Relaxed crystal structures

Ba2SmInTe5 (Cmc21), relaxed in r2SCAN+rVV10:
{"group": "Cmc2_1", "cell": {"a": 4.577, "b": 20.349, "c": 14.218}, "sites": [["Ba", "4a", 0, 0.1185, 0], ["Ba", "4a", 0, 0.1292, 0.3655], ["Sm", "4a", 0, 0.2091, 0.6645], ["In", "4a", 0, 0.4439, 0.2483], ["Te", "4a", 0, 0.0472, 0.6316], ["Te", "4a", 0, 0.2922, 0.0178], ["Te", "4a", 0, 0.3108, 0.3204], ["Te", "4a", 0, 0.358, 0.6807], ["Te", "4a", 0, 0.4958, 0.9205]]}

BaIn3I5 (Cmcm), relaxed in r2SCAN+rVV10:
{"group": "Cmcm", "cell": {"a": 4.885, "b": 15.332, "c": 19.904}, "sites": [["Ba", "4c", 0, 0.4783, 0.25], ["In", "4a", 0, 0, 0], ["In", "8f", 0, 0.2645, 0.5937], ["I", "4c", 0, 0.8115, 0.25], ["I", "8f", 0, 0.0964, 0.1528], ["I", "8f", 0, 0.386, 0.0826]]}

LiBaIn2I5 (Cmc21), relaxed in r2SCAN+rVV10:
{"group": "Cmc2_1", "cell": {"a": 4.791, "b": 20.379, "c": 14.029}, "sites": [["In", "4a", 0, 0.1066, 0], ["Ba", "4a", 0, 0.1446, 0.3533], ["In", "4a", 0, 0.1649, 0.643], ["Li", "4a", 0, 0.4697, 0.2838], ["I", "4a", 0, -0.0048, 0.7029], ["I", "4a", 0, 0.2709, -0.0158], ["I", "4a", 0, 0.3352, 0.3074], ["I", "4a", 0, 0.3282, 0.674], ["I", "4a", 0, 0.4672, 0.9553]]}

LiBaIn2I5 (Cmc21), relaxed in r2SCAN+rVV10:
{"group": "Cmc2_1", "cell": {"a": 4.851, "b": 20.384, "c": 13.941}, "sites": [["Ba", "4a", 0, 0.1091, 0], ["In", "4a", 0, 0.1383, 0.3505], ["In", "4a", 0, 0.1721, 0.6351], ["Li", "4a", 0, 0.4697, 0.2795], ["I", "4a", 0, -0.0013, 0.7048], ["I", "4a", 0, 0.2803, -0.0136], ["I", "4a", 0, 0.3375, 0.3229], ["I", "4a", 0, 0.3335, 0.6701], ["I", "4a", 0, 0.4824, 0.963]]}

Ba2InSbTe5 (Cmc21), relaxed in r2SCAN+rVV10:
{"group": "Cmc2_1", "cell": {"a": 4.581, "b": 20.447, "c": 14.004}, "sites": [["Ba", "4a", 0, 0.1131, 0], ["Ba", "4a", 0, 0.1286, 0.3771], ["Sb", "4a", 0, 0.2161, 0.6655], ["In", "4a", 0, 0.4356, 0.2428], ["Te", "4a", 0, 0.0475, 0.627], ["Te", "4a", 0, 0.2825, 0.0227], ["Te", "4a", 0, 0.3068, 0.3225], ["Te", "4a", 0, 0.3551, 0.6865], ["Te", "4a", 0, 0.4967, 0.9135]]}

Ba2YAlPo5 (Cmc21), relaxed in r2SCAN+rVV10:
{"group": "Cmc2_1", "cell": {"a": 4.573, "b": 20.577, "c": 14.479}, "sites": [["Ba", "4a", 0, 0.1254, 0], ["Ba", "4a", 0, 0.1217, 0.3586], ["Y", "4a", 0, 0.2011, 0.662], ["Al", "4a", 0, 0.4381, 0.2682], ["Po", "4a", 0, 0.0403, 0.6595], ["Po", "4a", 0, 0.3006, 0.0156], ["Po", "4a", 0, 0.3086, 0.3191], ["Po", "4a", 0, 0.3507, 0.6794], ["Po", "4a", 0, 0.5001, 0.9307]]}

BaCaYAlPo5 (Cmc21), relaxed in r2SCAN:
{"group": "Cmc2_1", "cell": {"a": 4.463, "b": 20.694, "c": 14.222}, "sites": [["Ba", "4a", 0, 0.1166, 0], ["Ca", "4a", 0, 0.1255, 0.3548], ["Y", "4a", 0, 0.2, 0.6515], ["Al", "4a", 0, 0.4419, 0.2532], ["Po", "4a", 0, 0.0422, 0.6392], ["Po", "4a", 0, 0.296, -0.0026], ["Po", "4a", 0, 0.3156, 0.3132], ["Po", "4a", 0, 0.3488, 0.688], ["Po", "4a", 0, 0.4887, 0.911]]}

BaCaYAlPo5 (Cmc21), relaxed in r2SCAN+rVV10:
{"group": "Cmc2_1", "cell": {"a": 4.444, "b": 20.462, "c": 14.124}, "sites": [["Ba", "4a", 0, 0.1164, 0], ["Ca", "4a", 0, 0.1261, 0.3559], ["Y", "4a", 0, 0.2005, 0.653], ["Al", "4a", 0, 0.4419, 0.2547], ["Po", "4a", 0, 0.0416, 0.6398], ["Po", "4a", 0, 0.296, -0.0018], ["Po", "4a", 0, 0.3141, 0.3155], ["Po", "4a", 0, 0.3503, 0.6887], ["Po", "4a", 0, 0.4883, 0.9138]]}

Ba2ScAlPo5 (Cmc21), relaxed in r2SCAN:
{"group": "Cmc2_1", "cell": {"a": 4.534, "b": 20.733, "c": 14.435}, "sites": [["Ba", "4a", 0, 0.1257, 0], ["Ba", "4a", 0, 0.125, 0.3662], ["Sc", "4a", 0, 0.2043, 0.6634], ["Al", "4a", 0, 0.4347, 0.2642], ["Po", "4a", 0, 0.0496, 0.6537], ["Po", "4a", 0, 0.2979, 0.0261], ["Po", "4a", 0, 0.3067, 0.3133], ["Po", "4a", 0, 0.3459, 0.6822], ["Po", "4a", 0, 0.5011, 0.9247]]}

Ba2YAlPo5 (Cmc21), relaxed in r2SCAN:
{"group": "Cmc2_1", "cell": {"a": 4.593, "b": 20.863, "c": 14.593}, "sites": [["Ba", "4a", 0, 0.1254, 0], ["Ba", "4a", 0, 0.1216, 0.3588], ["Y", "4a", 0, 0.2015, 0.6608], ["Al", "4a", 0, 0.4367, 0.2671], ["Po", "4a", 0, 0.0428, 0.6591], ["Po", "4a", 0, 0.2998, 0.0152], ["Po", "4a", 0, 0.3092, 0.3172], ["Po", "4a", 0, 0.3494, 0.6792], ["Po", "4a", 0, 0.5009, 0.9272]]}

BaLaYMgPo5 (Cmc21), relaxed in r2SCAN+rVV10:
{"group": "Cmc2_1", "cell": {"a": 4.589, "b": 20.254, "c": 14.019}, "sites": [["Ba", "4a", 0, 0.1095, 0], ["La", "4a", 0, 0.1298, 0.3759], ["Y", "4a", 0, 0.2032, 0.6675], ["Mg", "4a", 0, 0.4407, 0.2307], ["Po", "4a", 0, 0.0527, 0.6146], ["Po", "4a", 0, 0.287, 0.0105], ["Po", "4a", 0, 0.3086, 0.324], ["Po", "4a", 0, 0.3569, 0.6952], ["Po", "4a", 0, 0.49, 0.9033]]}

LiBa2CaBiI4 (Cmc21), relaxed in r2SCAN:
{"group": "Cmc2_1", "cell": {"a": 4.766, "b": 20.09, "c": 14.593}, "sites": [["Ba", "4a", 0, 0.1178, 0.99], ["Ba", "4a", 0, 0.1481, 0.3739], ["Ca", "4a", 0, 0.1894, 0.7031], ["Li", "4a", 0, 0.4434, 0.2589], ["I", "4a", 0, 0.0315, 0.6611], ["I", "4a", 0, 0.297, 0.0434], ["Bi", "4a", 0, 0.3165, 0.3429], ["I", "4a", 0, 0.35, 0.6846], ["I", "4a", 0, 0.481, 0.9188]]}

BaSrScAlPo5 (Cmc21), relaxed in r2SCAN+rVV10:
{"group": "Cmc2_1", "cell": {"a": 4.453, "b": 20.306, "c": 14.154}, "sites": [["Ba", "4a", 0, 0.1194, 0], ["Sr", "4a", 0, 0.1293, 0.3635], ["Sc", "4a", 0, 0.2035, 0.6593], ["Al", "4a", 0, 0.4388, 0.2574], ["Po", "4a", 0, 0.0472, 0.6431], ["Po", "4a", 0, 0.2953, 0.0176], ["Po", "4a", 0, 0.3091, 0.3125], ["Po", "4a", 0, 0.3475, 0.6859], ["Po", "4a", 0, 0.4929, 0.918]]}

BaSrScAlPo5 (Cmc21), relaxed in r2SCAN:
{"group": "Cmc2_1", "cell": {"a": 4.471, "b": 20.527, "c": 14.272}, "sites": [["Ba", "4a", 0, 0.1199, 0], ["Sr", "4a", 0, 0.129, 0.3632], ["Sc", "4a", 0, 0.2032, 0.6582], ["Al", "4a", 0, 0.4381, 0.2568], ["Po", "4a", 0, 0.0483, 0.6435], ["Po", "4a", 0, 0.2952, 0.0172], ["Po", "4a", 0, 0.3098, 0.3109], ["Po", "4a", 0, 0.3461, 0.6856], ["Po", "4a", 0, 0.4937, 0.916]]}

BaSrScAlPo5 (Pnma), relaxed in r2SCAN+rVV10:
{"group": "Pnma", "cell": {"a": 14.266, "b": 4.463, "c": 20.072}, "sites": [["Ba", "4c", 0.5734, 0.75, 0.8697], ["Sr", "4c", 0.9341, 0.75, 0.8816], ["Sc", "4c", 0.2362, 0.75, 0.9535], ["Al", "4c", 0.3407, 0.25, 0.8115], ["Po", "4c", 0.2283, 0.75, 0.7964], ["Po", "4c", 0.0991, 0.25, 0.9489], ["Po", "4c", 0.3926, 0.25, 0.9447], ["Po", "4c", 0.2441, 0.75, 0.1002], ["Po", "4c", 0.9993, 0.25, 0.7583]]}
